Relaxed structures: amorphous SiO2/HfO2 with an oxide layer of 75% Ra and 25% Zr

Each slab has the added oxide between SiO2 below and HfO2 above. Learned potentials melted, quenched and relaxed it. DFT then relaxed only its middle, for up to 12 steps.

A slab (Hf24O106Ra6Si24Zr2), relaxed in r2SCAN:
162
Lattice="10.5 0 0 0 10.5 0 0 0 30" pbc="T T F"
O 3.003 5.303 5.256
O 2.218 7.992 5.29
O 0.328 6.162 5.489
O 0.389 10.054 5.526
O 3.007 0.001 5.819
O 3.948 2.685 5.81
Si 1.937 6.441 5.794
O 8.006 0.011 5.947
O 5.602 4.932 6.036
O 9.13 8.247 6.015
Si 4.059 4.326 6.102
Si 1.809 9.397 6.052
O 8.254 5.712 6.254
Si 9.46 9.825 6.31
Si 9.542 6.713 6.367
Si 3.913 1.186 6.529
O 5.473 0.71 6.685
Si 6.841 5.403 7.034
Si 6.946 0.243 7.191
O 2.064 6.485 7.419
O 3.537 4.511 7.583
O 1.465 8.93 7.614
O 9.767 10.467 7.8
O 6.519 6.773 7.857
O 10.076 6.903 7.894
O 3.166 1.264 7.974
O 7.665 1.368 8.142
O 7.048 4.171 8.089
O 6.835 9.361 8.061
Si 1.074 7.456 8.255
Si 9.141 1.09 8.816
Si 6.793 7.977 8.916
O 10.055 2.446 9.052
O 1.911 3.549 9.071
Si 3.512 4.205 9.226
Si 3.381 1.227 9.584
Si 6.584 4.226 9.616
O 5.106 4.783 9.648
Si 0.55 3.472 9.847
O 5.434 8.048 9.78
O 0.984 7.469 9.871
O 3.969 2.683 9.958
O 7.955 7.75 10.015
O 4.297 10.423 9.994
O 0.017 4.983 10.143
O 2.937 5.535 10.115
O 8.871 0.45 10.278
O 6.747 2.808 10.4
O 7.673 5.171 10.399
O 2.062 0.875 10.523
Si 4.626 9.029 10.749
Si 0.461 6.325 10.918
Si 8.036 6.554 11.112
O 3.41 8.063 11.257
O 0.69 2.902 11.388
Si 3.164 6.448 11.406
O 9.557 6.723 11.713
Si 8.965 0.743 11.845
Si 1.319 1.481 11.812
Si 6.858 2.664 11.986
O 1.633 6.336 12.081
O 5.519 9.376 12.057
O 0.021 0.535 12.27
O 8.414 2.222 12.301
O 4.342 5.846 12.381
O 6.995 6.607 12.383
O 6.014 1.395 12.578
O 8.03 10.134 12.604
O 6.333 4.008 12.756
Si 5.844 5.587 12.964
Si 6.426 10.32 12.988
O 2.069 1.63 13.235
Ra 9.925 8.606 14.349
O 6.139 10.129 14.526
O 5.72 5.788 14.555
Hf 0.684 1.784 14.832
Ra 4.379 1.704 14.902
O 9.747 0.599 14.986
O 2.586 3.999 15.76
O 10.427 3.198 15.925
Zr 4.246 5.12 15.87
O 1.908 1.192 16.28
O 8.554 7.841 16.319
O 5.434 3.734 16.558
Ra 7.999 5.3 16.671
Ra 5.704 8.856 16.922
O 0.311 9.18 16.94
Ra 8.3 1.586 17.027
O 4.207 6.576 17.035
O 5.57 1.15 17.171
Hf 1.488 3.361 17.399
Hf 1.466 10.363 17.924
Zr 9.164 8.436 18.145
O 0.362 4.723 18.22
Hf 5.25 2.641 18.393
O 3.15 9.371 18.353
O 7.812 9.956 18.401
O 0.591 1.755 18.461
O 3.248 3.562 18.504
O 7.58 7.035 18.558
O 6.8 4.157 18.753
O 3.719 1.214 19.273
O 10.366 7.113 19.257
O 0.187 9.911 19.503
O 6.918 1.8 19.561
Ra 3.561 6.299 19.594
O 5.615 8.679 19.99
Hf 10.447 4.996 20.146
Hf 3.788 9.853 20.243
O 9.204 3.27 20.292
Hf 7.176 10.424 20.303
Hf 0.028 1.672 20.465
Hf 7.102 7.185 20.453
Hf 3.164 2.568 20.628
O 5.029 3.28 20.556
O 1.321 3.421 20.56
Hf 7.074 3.723 20.62
O 8.541 8.635 20.621
Hf 0.368 8.239 20.798
O 2.275 8.659 20.785
O 8.601 5.692 20.988
O 5.762 5.768 21.006
O 5.323 0.399 21.147
O 8.855 0.713 21.106
O 1.935 0.872 21.066
O 1.385 6.087 21.052
O 0.059 2.028 22.688
O 3.561 2.026 22.691
O 7.058 2.026 22.688
O 0.068 7.274 22.672
O 3.561 7.273 22.675
O 7.065 7.277 22.674
O 0.063 4.746 22.872
O 3.564 4.744 22.874
O 7.063 4.747 22.866
O 0.064 10 22.876
O 3.562 9.998 22.879
O 7.061 10 22.882
Hf 1.813 0.615 23.17
Hf 5.312 0.616 23.174
Hf 8.813 0.616 23.171
Hf 1.814 5.861 23.154
Hf 5.313 5.863 23.153
Hf 8.813 5.864 23.152
Hf 0.061 3.28 24.27
Hf 3.563 3.279 24.273
Hf 7.062 3.282 24.268
Hf 0.065 8.523 24.26
Hf 3.562 8.522 24.262
Hf 7.063 8.524 24.264
O 1.808 1.981 24.645
O 5.314 1.984 24.648
O 8.81 1.986 24.644
O 1.812 7.225 24.63
O 5.316 7.23 24.626
O 8.815 7.231 24.626
O 1.813 4.424 24.688
O 5.314 4.428 24.688
O 8.81 4.43 24.686
O 1.813 9.668 24.692
O 5.309 9.671 24.697
O 8.816 9.672 24.692

A slab (Hf24O106Ra6Si24Zr2), relaxed in r2SCAN:
162
Lattice="10.5 0 0 0 10.5 0 0 0 30" pbc="T T F"
O 5.545 3.432 5.432
O 0.218 3.483 5.427
O 7.656 1.917 5.501
O 2.867 2.865 5.465
O 0.972 0.906 5.564
O 0.403 8.743 5.621
O 8.999 10.304 5.62
O 10.279 6.094 5.738
O 8.203 4.44 5.836
Si 1.363 2.436 5.954
Si 7.058 3.302 6.049
Si 0.024 10.211 6.142
Si 9.795 4.607 6.188
O 2.228 7.192 6.15
Si 4.264 2.882 6.311
Si 7.805 0.562 6.365
Si 0.621 7.326 6.361
O 6.435 10.212 6.361
O 4.045 9.175 6.611
O 4.459 1.349 6.84
Si 5.028 10.358 7.144
Si 3.308 7.849 7.159
O 4.31 6.599 7.449
O 1.403 2.57 7.575
O 6.815 3.069 7.62
O 4.238 3.925 7.569
O 10.083 4.404 7.799
O 0.079 10.281 7.779
O 8.265 0.832 7.91
O 0.199 7.421 7.945
O 2.075 5.135 7.981
Si 3.682 5.298 8.202
Si 1.043 3.939 8.375
O 2.537 8.238 8.548
O 5.268 10.115 8.723
Si 9.358 0.05 8.832
Si 7.119 3.539 9.134
Si 1.161 7.715 9.213
O 8.619 3.125 9.585
O 7.039 5.095 9.595
O 4.108 5.59 9.737
O 8.528 9.422 9.747
O 6.041 2.587 9.854
O 1.151 3.588 9.92
O 9.946 1.004 10.017
O 1.356 6.415 10.178
Si 4.71 9.89 10.22
O 0.711 8.859 10.254
O 4.708 8.27 10.49
O 3.269 0.029 10.64
Si 9.111 2.164 10.758
Si 4.552 6.681 10.855
O 8.266 7.098 10.904
O 5.76 0.24 11.094
Si 7.378 5.724 11.107
Si 6.167 1.793 11.242
Si 8.287 8.696 11.243
Si 1.147 3.328 11.502
O 7.798 1.718 11.62
O 5.895 6.248 11.613
Si 1.773 6.261 11.744
O 10.112 2.866 11.845
O 2.147 2.146 11.908
Si 0.62 8.921 11.879
O 3.353 6.589 11.962
Si 2.722 0.618 12.087
O 7.989 4.673 12.123
O 1.452 4.751 12.232
O 9.574 9.172 12.2
O 5.324 2.617 12.289
O 7.221 9.07 12.389
O 1.034 7.475 12.532
O 1.476 10.122 12.482
O 3.756 0.508 13.276
Zr 8.463 3.219 13.678
O 9.078 1.265 13.996
Ra 4.798 8.41 13.97
Hf 8.069 10.12 14.093
Zr 5.133 1.99 14.207
O 6.246 0.307 14.515
O 6.757 3.179 14.703
O 9.628 3.969 14.91
O 8.886 8.947 15.408
O 3.813 2.461 15.493
Ra 0.861 1.965 16.077
O 3.499 7.348 16.051
O 6.19 8.37 16.149
Ra 0.939 8.047 16.808
O 7.98 0.446 17.009
Ra 7.872 4.723 16.963
Hf 7.838 8.856 17.252
Ra 5.351 1.023 17.401
Hf 4.653 7.867 17.533
Ra 3.699 4.38 17.837
O 8.812 7.177 17.843
O 3.588 9.543 18.041
O 5.948 6.367 18.067
O 0.242 10.434 18.083
O 1.774 2.79 18.207
O 9.632 2.944 18.441
O 6.089 3.24 18.361
O 6.185 9.262 18.492
Hf 8.976 1.084 18.628
O 0.644 6.398 18.778
O 3.672 6.702 19.135
O 8.685 9.634 19.302
Hf 9.197 6.486 19.791
O 7.406 1.313 19.906
Hf 0.84 3.052 19.901
O 7.607 5.059 19.856
Hf 3.544 9.915 20.026
O 2.093 0.705 20.107
Hf 5.84 6.436 20.062
Hf 0.489 9.877 20.058
Hf 6.709 3.289 20.183
O 2.278 4.465 20.221
Hf 1.922 6.406 20.25
O 2.072 8.538 20.211
O 7.49 7.644 20.329
Hf 6.893 9.675 20.304
O 4.997 0.725 20.527
O 10.12 1.204 20.558
O 5.141 4.571 20.621
O 10.147 4.739 20.616
O 10.163 8.006 20.693
O 5.01 8.325 20.663
O 0.954 2.867 22.258
O 6.203 2.866 22.256
O 0.955 6.368 22.259
O 6.205 6.368 22.258
O 0.955 9.866 22.257
O 6.205 9.866 22.258
O 3.676 2.865 22.452
O 8.927 2.864 22.451
O 3.676 6.363 22.453
O 8.927 6.364 22.453
O 3.677 9.862 22.453
O 8.926 9.864 22.453
Hf 4.789 1.114 22.74
Hf 10.04 1.114 22.74
Hf 4.79 4.613 22.741
Hf 10.042 4.613 22.741
Hf 4.791 8.113 22.742
Hf 10.041 8.115 22.741
Hf 2.204 2.862 23.841
Hf 7.454 2.862 23.841
Hf 2.204 6.362 23.844
Hf 7.455 6.362 23.843
Hf 2.205 9.861 23.843
Hf 7.454 9.862 23.841
O 0.909 1.116 24.215
O 6.158 1.117 24.214
O 0.908 4.616 24.215
O 6.159 4.616 24.213
O 0.908 8.118 24.217
O 6.158 8.116 24.217
O 3.35 1.112 24.264
O 8.6 1.112 24.264
O 3.35 4.612 24.267
O 8.6 4.612 24.266
O 3.349 8.11 24.266
O 8.599 8.112 24.265

A slab (Hf24O106Ra6Si24Zr2), relaxed in r2SCAN:
162
Lattice="10.5 0 0 0 10.5 0 0 0 30" pbc="T T F"
O 1.528 5.65 5.375
O 10.086 7.745 5.475
O 4.692 8.739 5.516
O 2.846 0.21 5.624
O 2.357 2.89 5.577
O 7.409 8.107 5.563
O 0.362 1.265 5.65
O 3.949 4.829 6
O 2.122 8.178 5.995
O 8.904 10.155 6.044
Si 1.901 1.433 6.138
Si 2.369 4.428 6.13
Si 0.961 7.053 6.057
Si 8.849 8.543 6.196
Si 3.306 9.261 6.223
O 8.444 2.309 6.276
O 6.804 4.389 6.289
Si 5.981 8.136 6.326
Si 9.491 1.085 6.496
Si 5.364 5.053 6.77
O 5.612 6.641 6.81
Si 8.04 3.655 7.099
O 9.398 4.539 7.351
O 1.598 4.3 7.586
O 0.579 6.617 7.574
O 6.166 9.104 7.634
O 1.927 1.31 7.771
O 8.875 8.168 7.77
O 3.611 9.394 7.822
O 9.86 1.13 8.083
Si 0.256 5.11 8.089
O 5.057 4.369 8.201
O 7.438 3.297 8.576
Si 4.966 9.235 8.713
Si 0.757 1.27 8.888
Si 6.063 3.742 9.326
Si 8.737 8.336 9.359
O 5.362 0.06 9.514
O 0.559 2.613 9.741
O 0.137 5.112 9.686
O 8.429 9.9 9.714
O 7.439 7.471 9.825
O 4.605 8.162 9.867
O 1.02 0.114 9.96
O 5.331 2.526 10.066
O 9.912 7.877 10.414
O 6.494 4.73 10.53
Si 10.4 3.791 10.608
Si 5.478 1.075 10.734
O 3.544 5.995 10.817
O 8.844 3.65 10.966
Si 4.326 7.348 11.238
Si 8.15 10.279 11.262
O 6.971 0.886 11.427
Si 7.274 7.385 11.45
Si 0.735 0.053 11.553
Si 7.668 4.569 11.655
O 4.284 0.859 11.793
O 9.598 0.357 11.863
O 8.17 6.112 11.934
O 5.78 7.026 11.906
Si 0.09 7.79 11.934
O 0.684 3.85 11.989
O 7.618 8.907 11.989
O 1.089 9.07 11.97
Zr 2.379 5.035 12.086
O 0.906 6.436 12.213
O 3.295 3.232 12.337
O 1.645 1.099 12.396
O 3.573 8.079 12.496
Si 3.188 1.649 12.733
O 7.31 3.854 13.018
O 9.683 7.924 13.261
O 3.281 5.793 13.706
Ra 9.66 2.583 13.851
Si 3.238 7.437 13.988
O 3.578 1.533 14.272
Ra 5.149 3.941 14.334
O 1.756 7.787 14.553
Zr 10.422 6.733 14.752
O 0.391 4.803 15.228
O 4.269 7.831 15.162
O 8.449 6.555 15.47
O 0.223 1.563 16.096
O 8.298 3.293 16.241
Ra 6.312 8.473 16.48
O 3.003 4.527 16.599
O 5.968 5.217 16.622
O 0.405 6.949 16.715
Ra 2.993 1.785 16.791
Hf 7.993 5.244 16.809
Hf 1.085 5.088 17.148
Ra 2.355 8.692 17.093
Hf 9.732 2.489 17.411
Hf 4.362 5.439 17.768
O 4.594 10.19 17.869
O 9.612 4.628 18.033
O 1.127 3.227 18.216
O 4.698 7.276 18.247
O 7.908 6.35 18.536
O 8.848 1.232 18.644
O 2.222 6.123 18.564
O 1.785 0.855 19.058
O 5.18 1.984 19.189
O 5.167 4.985 19.492
O 0.764 8.585 19.669
Hf 4.995 10.492 19.722
O 6.107 8.838 19.92
Hf 8.687 5.17 20.007
Hf 1.375 2.591 20.134
O 3.266 8.664 20.196
Ra 8.662 8.769 20.201
O 7.372 3.586 20.274
Hf 1.764 6.956 20.31
Hf 5.238 7.08 20.286
O 3.099 3.445 20.446
O 10.016 3.443 20.387
Hf 8.539 1.957 20.459
Hf 1.795 10.069 20.512
Hf 5.084 3.28 20.56
O 10.383 6.166 20.812
O 6.953 0.779 20.925
O 3.487 0.673 21.005
O 0.019 0.814 20.971
O 3.499 6.226 21.026
O 7.041 6.252 20.965
O 1.693 2.224 22.572
O 5.194 2.222 22.574
O 8.696 2.225 22.573
O 1.696 7.472 22.571
O 5.195 7.473 22.569
O 8.694 7.475 22.571
O 1.698 4.946 22.768
O 5.197 4.946 22.768
O 8.696 4.947 22.767
O 1.701 10.197 22.769
O 5.197 10.196 22.769
O 8.696 10.198 22.768
Hf 3.449 0.811 23.059
Hf 6.947 0.811 23.058
Hf 10.448 0.811 23.056
Hf 3.447 6.061 23.056
Hf 6.947 6.061 23.055
Hf 10.447 6.061 23.054
Hf 1.697 3.474 24.157
Hf 5.197 3.476 24.158
Hf 8.697 3.476 24.157
Hf 1.698 8.724 24.156
Hf 5.196 8.723 24.156
Hf 8.696 8.725 24.155
O 3.445 2.183 24.528
O 6.947 2.183 24.528
O 10.447 2.179 24.529
O 3.449 7.432 24.525
O 6.945 7.431 24.526
O 10.445 7.429 24.526
O 3.447 4.624 24.585
O 6.947 4.623 24.583
O 10.447 4.62 24.579
O 3.447 9.873 24.587
O 6.947 9.872 24.584
O 10.447 9.869 24.579

A slab (Hf24O106Ra6Si24Zr2), relaxed in r2SCAN:
162
Lattice="10.5 0 0 0 10.5 0 0 0 30" pbc="T T F"
O 2.196 9.582 5.314
O 3.457 1.497 5.453
O 4.907 9.695 5.473
O 2.229 6.995 5.599
O 3.56 4.339 5.696
O 10.252 8.343 5.829
Si 3.481 10.419 5.884
Si 1.383 8.343 6.033
O 7.583 8.795 6.084
Si 3.714 2.834 6.383
Si 2.72 5.62 6.363
Si 6.082 9.27 6.549
O 10.402 2.577 6.594
O 9.355 0.16 6.669
O 1.267 4.969 6.684
Si 9.071 9.065 6.74
O 5.261 2.635 6.903
O 6.335 0.138 7.364
Si 9.438 1.567 7.45
Si 0.986 3.529 7.358
O 5.471 8.047 7.413
O 2.467 2.821 7.48
O 3.37 10.364 7.525
O 7.912 2.169 7.603
O 3.667 6.087 7.609
O 1.453 8.596 7.639
Si 6.341 1.71 7.719
O 9.073 8.654 8.329
Si 4.519 7.212 8.422
Si 2.511 9.425 8.543
O 0.241 3.894 8.731
O 10.253 1.353 8.844
O 9.43 6.233 9.069
O 3.45 8.221 9.133
O 5.93 1.878 9.257
O 5.285 6.341 9.503
Si 8.946 7.666 9.585
O 1.866 10.466 9.614
Si 10.178 4.952 9.8
Si 0.881 1.209 10.047
O 7.474 7.447 10.207
O 1.14 5.302 10.483
O 1.67 2.597 10.554
Si 6.184 1.672 10.831
Si 6.124 6.811 10.782
O 9.822 8.232 10.821
O 9.254 4.212 10.893
O 5.605 0.188 11.169
O 7.733 1.758 11.255
Si 1.818 4.069 11.307
O 0.177 0.763 11.439
O 5.346 2.88 11.516
O 3.363 4.53 11.582
O 5.363 7.99 11.564
O 6.111 5.44 11.695
Si 4.89 4.284 12.1
Si 5.327 9.49 12.194
Si 9.78 7.987 12.42
Zr 8.83 2.895 12.45
O 0.96 4.1 12.727
O 3.799 9.567 12.738
O 0.283 6.767 12.771
Si 0.23 0.379 13.031
O 8.293 7.582 12.976
O 10.169 9.356 13.165
O 6.45 9.522 13.378
O 7.238 3.245 13.526
O 3.898 1.62 13.647
Si 0.212 5.329 13.599
O 9.787 1.52 13.691
O 4.949 4.646 13.683
O 9.138 4.868 13.693
O 1.659 0.269 13.78
Si 3.321 0.18 13.88
Zr 7.038 5.166 14.07
Si 7.302 8.317 14.099
O 6.258 7.093 14.408
Ra 3.257 7.073 14.474
O 0.897 5.588 14.984
O 3.736 9.958 15.27
O 8.056 8.774 15.416
Ra 4.481 2.901 15.664
O 6.823 4.781 15.999
O 2.032 7.7 16.723
Ra 9.936 7.197 16.879
Ra 8.831 2.216 17.125
Ra 5.95 9.204 17.065
Ra 2.038 10.445 17.218
O 6.256 1.525 17.336
O 2.627 4.855 17.336
O 4.734 6.584 17.359
Hf 6.287 5.426 17.834
Hf 2.867 6.787 18.163
O 3.605 1.952 18.31
O 7.481 6.938 18.256
O 7.666 4.084 18.537
O 0.099 9.386 18.461
O 0.865 2.04 18.584
Hf 2.382 3.581 18.768
O 3.717 8.653 18.786
O 4.86 4.097 18.851
Hf 5.512 2.039 19.042
O 0.483 4.415 19.064
O 7.629 9.303 19.32
O 0.886 7.063 19.44
O 7.609 1.853 19.765
O 2.845 5.408 20.017
O 5.412 0.396 20.203
Hf 7.591 7.421 20.217
O 2.052 0.1 20.335
O 6.311 5.741 20.324
Hf 0.558 8.997 20.267
Hf 0.706 1.665 20.492
Hf 7.859 3.909 20.484
O 8.953 5.692 20.533
Hf 3.921 9.501 20.532
Hf 0.46 5.488 20.578
Hf 7.715 0.108 20.691
O 9.725 0.291 20.715
Hf 4.623 4.863 20.736
O 2.266 2.97 20.962
O 9.587 3.047 21.105
O 5.846 3.204 21.055
O 2.438 8.214 21.144
O 9.322 8.19 21.088
O 5.853 8.292 21.064
O 0.652 4.346 22.695
O 4.151 4.344 22.696
O 7.653 4.346 22.695
O 0.651 9.594 22.677
O 4.148 9.593 22.677
O 7.65 9.593 22.679
O 0.653 1.823 22.886
O 4.156 1.82 22.885
O 7.655 1.822 22.887
O 0.652 7.067 22.878
O 4.153 7.068 22.88
O 7.652 7.067 22.879
Hf 2.405 2.937 23.181
Hf 5.904 2.936 23.182
Hf 9.403 2.938 23.181
Hf 2.403 8.185 23.162
Hf 5.903 8.184 23.161
Hf 9.403 8.183 23.162
Hf 0.654 0.348 24.265
Hf 4.154 0.346 24.265
Hf 7.654 0.348 24.266
Hf 0.652 5.604 24.275
Hf 4.152 5.605 24.276
Hf 7.652 5.604 24.276
O 5.902 4.313 24.65
O 2.404 9.559 24.63
O 5.901 9.559 24.628
O 9.406 9.557 24.63
O 2.404 1.498 24.701
O 5.906 1.497 24.704
O 9.404 1.496 24.703
O 2.401 4.312 24.65
O 9.401 4.312 24.651
O 2.401 6.754 24.695
O 5.902 6.754 24.697
O 9.402 6.753 24.697

A slab (Hf24O106Ra6Si24Zr2), relaxed in r2SCAN:
162
Lattice="10.5 0 0 0 10.5 0 0 0 30" pbc="T T F"
O 2.8 1.732 5.323
O 3.78 4.45 5.417
O 2.109 9.531 5.556
O 5.702 6.305 5.671
O 2.849 6.98 5.748
Si 3.501 2.99 6.106
Si 4.111 5.93 6.067
O 8.087 7.658 6.142
Si 2.239 0.499 6.254
Si 1.842 8.138 6.397
O 8.111 5.045 6.544
Si 7.133 6.383 6.544
O 0.204 7.961 6.454
O 4.866 2.257 6.596
O 0.777 1.049 6.681
O 9.102 10.183 6.659
Si 9.228 8.556 6.911
O 8.94 2.442 6.969
Si 9.775 1.052 7.268
O 2.535 3.349 7.37
O 3.264 0.193 7.535
Si 8.142 3.76 7.569
O 4.159 5.885 7.691
O 6.579 3.515 7.847
O 2.259 8.384 7.966
Si 5.511 2.351 8.07
O 6.653 6.576 8.086
O 4.837 8.443 8.1
Si 3.508 9.333 8.429
Si 5.133 6.892 8.534
O 8.918 8.432 8.502
O 6.283 1.079 8.716
O 9.939 0.973 8.888
Si 2.794 3.078 8.939
O 4.367 2.756 9.139
O 8.663 4.085 9.08
O 1.863 1.904 9.486
O 2.515 4.537 9.662
Si 0.654 0.965 9.999
O 4.423 6.515 9.982
O 3.752 9.779 9.962
O 1.117 9.897 10.029
Si 6.995 0.788 10.142
Si 8.569 8.506 10.059
O 1.824 7.176 10.233
O 7.967 10.005 10.278
Si 2.916 5.94 10.399
O 7.907 2.016 10.637
Si 8.19 3.674 10.59
O 7.465 7.486 10.642
Si 1.015 8.466 10.818
O 9.92 8.169 10.898
O 6.684 4.17 11.033
O 5.796 0.523 11.221
Si 4.632 9.879 11.326
O 0.331 1.512 11.502
O 9.297 4.109 11.601
O 5.29 8.458 11.644
O 2.829 5.61 11.979
Si 6.631 7.648 12.055
O 1.52 8.715 12.328
O 3.658 10.317 12.52
Si 6.241 4.534 12.567
O 6.368 6.16 12.615
O 2.208 3.125 12.834
O 4.709 4.04 12.857
Si 0.977 2.033 12.973
Si 3.155 4.463 13.092
O 7.498 8.501 13.129
Si 2.348 9.746 13.283
Ra 8.094 1.21 13.43
O 1.445 0.569 13.592
O 7.165 3.866 13.713
Ra 9.66 5.31 13.681
O 10.344 2.599 13.94
O 2.913 5.18 14.524
O 5.126 7.701 14.495
O 2.614 8.93 14.626
Zr 6.907 8.259 15.117
O 5.903 10.473 15.401
O 7.894 6.629 15.55
Zr 3.504 7.081 15.468
O 8.451 9.777 15.71
O 2.563 0.978 16.239
Ra 6.469 4.281 16.411
Ra 0.641 9.683 16.368
Hf 4.165 0.047 16.599
O 4.771 6.202 16.748
O 1.727 6.963 16.733
Hf 7.214 0.29 16.927
O 3.945 8.595 16.927
O 8.407 1.922 17.142
O 5.399 1.652 17.288
Ra 1.79 3.217 17.323
O 6.606 8.753 17.413
Ra 8.918 7.213 18.015
Hf 5.175 7.504 18.279
O 10.127 0.161 18.634
O 3.26 5.164 18.639
O 0.234 5.345 18.626
O 3.888 0.03 18.695
O 6.674 6.07 18.716
Hf 1.839 6.635 18.678
O 7.067 0.622 19.025
Hf 8.989 1.791 19.123
Hf 5.021 1.695 19.298
O 0.7 8.189 19.276
O 3.38 7.788 19.433
O 3.283 2.608 19.634
O 0.239 2.716 19.568
O 8.371 3.645 19.668
O 5.66 3.489 19.884
O 5.615 8.558 20.069
O 8.673 8.613 20.256
Hf 10.47 9.678 20.338
Hf 3.666 4.419 20.396
Hf 10.345 4.483 20.369
Hf 6.976 4.978 20.368
Hf 3.626 9.52 20.407
Hf 7.125 9.722 20.518
O 1.759 5.401 20.842
O 8.834 0.652 20.931
O 8.805 5.767 20.947
O 1.837 10.412 20.86
O 5.197 0.471 20.951
O 5.164 5.736 20.991
O 0.021 4.468 22.574
O 3.522 4.467 22.57
O 7.021 4.466 22.572
O 0.02 9.718 22.57
O 3.522 9.716 22.571
O 7.021 9.716 22.572
O 0.021 1.744 22.768
O 3.522 1.743 22.767
O 7.022 1.744 22.768
O 0.023 6.995 22.765
O 3.522 6.994 22.768
O 7.023 6.993 22.768
Hf 1.771 0.631 23.053
Hf 5.272 0.631 23.055
Hf 8.77 0.632 23.055
Hf 1.771 5.881 23.056
Hf 5.272 5.881 23.056
Hf 8.772 5.881 23.055
Hf 0.022 3.217 24.156
Hf 3.522 3.217 24.154
Hf 7.022 3.218 24.156
Hf 0.022 8.466 24.154
Hf 3.522 8.467 24.155
Hf 7.023 8.466 24.155
O 1.775 4.511 24.528
O 5.268 4.512 24.529
O 8.768 4.513 24.53
O 1.77 9.762 24.526
O 5.271 9.761 24.529
O 8.77 9.761 24.528
O 1.771 2.071 24.578
O 5.271 2.071 24.58
O 8.772 2.072 24.581
O 1.771 7.321 24.58
O 5.272 7.321 24.58
O 8.774 7.32 24.581

A slab (Hf24O106Ra6Si24Zr2), relaxed in r2SCAN:
162
Lattice="10.5 0 0 0 10.5 0 0 0 30" pbc="T T F"
O 2.996 5.014 5.16
O 5.246 6.572 5.5
O 5.366 3.873 5.561
Si 4.455 5.193 5.863
O 0.257 4.085 6.124
O 7.318 8.254 6.095
Si 1.819 4.564 6.227
O 7.016 1.911 6.299
O 10.146 8.079 6.449
Si 5.887 7.631 6.585
O 3.101 0.407 6.681
O 2.465 3.141 6.748
Si 5.922 2.995 6.821
O 4.772 8.794 6.838
O 1.563 6.036 6.891
Si 8.675 8.676 6.933
O 8.685 10.321 6.982
Si 8.118 1.306 7.333
Si 0.922 7.451 7.33
O 2.119 8.527 7.267
Si 3.167 1.871 7.429
O 9.255 2.443 7.444
Si 3.418 9.474 7.414
O 4.248 5.209 7.521
O 4.739 2.2 7.577
Si 10.026 3.853 7.578
O 6.521 4.073 7.912
O 9.201 5.213 7.978
O 6.17 6.789 7.959
Si 5.619 5.339 8.431
O 8.483 7.932 8.358
O 7.323 1.287 8.748
O 0.644 3.569 8.732
O 0.328 7.123 8.823
O 2.486 1.594 8.884
Si 9.276 6.598 8.877
O 3.622 9.763 9.017
O 9.293 0.15 9.899
Si 2.738 0.32 9.852
O 5.698 5.392 10.013
O 1.336 10.065 10.082
Si 7.857 0.832 10.251
Si 0.85 3.479 10.332
O 8.485 6.265 10.289
O 2.41 4.022 10.42
Si 0.126 0.364 10.783
Si 6.863 6.181 10.846
O 0.581 1.94 10.867
O 6.441 7.719 10.939
O 6.849 10.306 10.991
O 10.428 4.47 11.187
O 3.275 0.811 11.312
O 8.26 1.983 11.361
O 4.681 3.074 11.667
Si 3.375 4.104 11.687
Si 6.226 9.053 11.824
O 7.104 5.319 12.139
O 3.725 5.598 12.144
O 4.678 9.234 12.134
O 10.388 10.092 12.186
Si 3.78 1.896 12.421
Zr 9.229 5.458 12.517
O 2.616 3.064 12.776
Si 8.486 2.21 12.983
O 6.967 8.802 13.285
O 8.847 3.737 13.431
Si 3.76 6.309 13.617
Zr 3.404 9.581 13.635
O 9.829 1.52 13.686
O 7.157 1.813 13.748
O 2.817 7.608 13.732
Si 0.037 0.022 13.758
O 4.219 1.163 13.751
O 0.069 5.949 13.784
O 5.31 6.816 13.985
O 1.63 0.093 14.095
O 7.962 6.468 14.186
Si 6.762 7.538 14.364
Ra 6.202 4.175 14.606
O 3.446 5.187 14.723
Ra 0.987 3.734 14.849
O 9.712 9.652 14.799
O 4.225 9.436 15.345
Ra 7.302 0.129 15.587
Ra 9.814 7.325 15.859
O 6.851 8.101 15.866
Ra 3.423 0.964 16.613
Ra 3.523 7.154 16.604
O 1.062 2.029 17.045
O 5.907 5.399 17.148
O 0.95 5.4 17.247
O 6.171 1.898 17.445
O 1.907 9.273 17.564
Hf 0.744 2.003 18.855
O 9.889 3.61 19.034
Hf 5.871 5.405 18.98
O 10.065 7.331 19.043
O 10.25 0.109 19.116
O 4.613 3.709 19.125
Hf 0.812 5.363 19.102
O 2.082 7.01 19.147
O 4.706 7.211 19.136
Hf 1.07 8.867 19.167
O 5.195 0.007 19.256
Hf 6.02 2.168 19.27
O 1.914 3.602 19.448
O 2.391 0.998 19.616
Hf 6.033 8.662 19.61
O 7.126 3.964 19.729
O 7.214 6.872 19.672
O 7.739 1.601 20.279
O 7.76 9.185 20.418
Hf 8.912 7.309 20.639
Hf 3.708 0.124 20.695
Hf 9.093 0.187 20.727
Hf 8.815 3.503 20.652
Hf 3.433 3.83 20.743
Hf 3.338 7.065 20.728
O 2.469 8.985 20.697
O 9.706 5.413 21.047
O 2.202 5.445 21.066
O 4.766 5.431 21.149
O 10.153 1.943 21.209
O 4.641 1.965 21.158
O 4.963 8.808 21.235
O 10.165 8.899 21.229
O 8.883 0.178 22.844
O 8.884 3.655 22.845
O 3.646 7.167 22.849
O 8.897 7.167 22.84
O 3.632 0.178 22.854
O 3.633 3.657 22.853
O 0.913 0.169 23.05
O 6.161 0.168 23.049
O 6.162 3.662 23.049
O 0.924 7.165 23.041
O 6.172 7.166 23.037
O 0.913 3.662 23.051
Hf 5.045 1.916 23.34
Hf 10.297 1.914 23.334
Hf 5.057 5.415 23.331
Hf 10.309 5.413 23.327
Hf 5.056 8.916 23.333
Hf 10.309 8.915 23.325
Hf 2.387 0.166 24.441
Hf 7.64 0.167 24.432
Hf 2.388 3.661 24.44
Hf 7.64 3.662 24.433
Hf 2.395 7.164 24.434
Hf 7.646 7.165 24.425
O 3.683 1.917 24.822
O 8.934 1.916 24.813
O 3.691 5.414 24.804
O 8.941 5.414 24.795
O 3.691 8.917 24.805
O 8.942 8.918 24.794
O 1.239 1.914 24.863
O 6.492 1.916 24.862
O 1.25 5.418 24.858
O 6.501 5.42 24.854
O 1.249 8.912 24.856
O 6.503 8.913 24.855
